Relaxed crystal structures

MnVS2 (R3m), relaxed in r2SCAN+rVV10:
{"group": "R3m", "cell": {"a": 3.626, "c": 18.896}, "sites": [["V", "3a", 0, 0, 0], ["Mn", "3a", 0, 0, 0.1449], ["S", "3a", 0, 0, 0.2674], ["S", "3a", 0, 0, 0.7491]]}

CoMnS2 (R3m), relaxed in r2SCAN+rVV10:
{"group": "R3m", "cell": {"a": 3.839, "c": 18.088}, "sites": [["S", "3a", 0, 0, 0], ["Mn", "3a", 0, 0, 0.131], ["Co", "3a", 0, 0, 0.3704], ["S", "3a", 0, 0, 0.5005]]}

GaCrS2 (R3m), relaxed in r2SCAN+rVV10:
{"group": "R3m", "cell": {"a": 3.515, "c": 20.531}, "sites": [["Cr", "3a", 0, 0, 0], ["Ga", "3a", 0, 0, 0.1646], ["S", "3a", 0, 0, 0.3994], ["S", "3a", 0, 0, 0.604]]}

NiMnS2 (R3m), relaxed in r2SCAN+rVV10:
{"group": "R3m", "cell": {"a": 3.563, "c": 18.518}, "sites": [["Ni", "3a", 0, 0, 0], ["Mn", "3a", 0, 0, 0.1524], ["S", "3a", 0, 0, 0.2745], ["S", "3a", 0, 0, 0.7496]]}

NiMnS2 (R3m), relaxed in r2SCAN+rVV10:
{"group": "R3m", "cell": {"a": 3.762, "c": 17.887}, "sites": [["Mn", "3a", 0, 0, 0], ["S", "3a", 0, 0, 0.1278], ["Ni", "3a", 0, 0, 0.4892], ["S", "3a", 0, 0, 0.6136]]}

NiCrS2 (R3m), relaxed in r2SCAN+rVV10:
{"group": "R3m", "cell": {"a": 3.457, "c": 17.847}, "sites": [["Cr", "3a", 0, 0, 0], ["Ni", "3a", 0, 0, 0.1419], ["S", "3a", 0, 0, 0.2634], ["S", "3a", 0, 0, 0.7534]]}

CoCrS2 (R3m), relaxed in r2SCAN+rVV10:
{"group": "R3m", "cell": {"a": 3.474, "c": 18.145}, "sites": [["Cr", "3a", 0, 0, 0], ["Co", "3a", 0, 0, 0.1431], ["S", "3a", 0, 0, 0.2647], ["S", "3a", 0, 0, 0.7523]]}

LiCrS2 (R3m), relaxed in r2SCAN+rVV10:
{"group": "R3m", "cell": {"a": 3.505, "c": 19.243}, "sites": [["Cr", "3a", 0, 0, 0], ["Li", "3a", 0, 0, 0.1459], ["S", "3a", 0, 0, 0.2684], ["S", "3a", 0, 0, 0.7397]]}
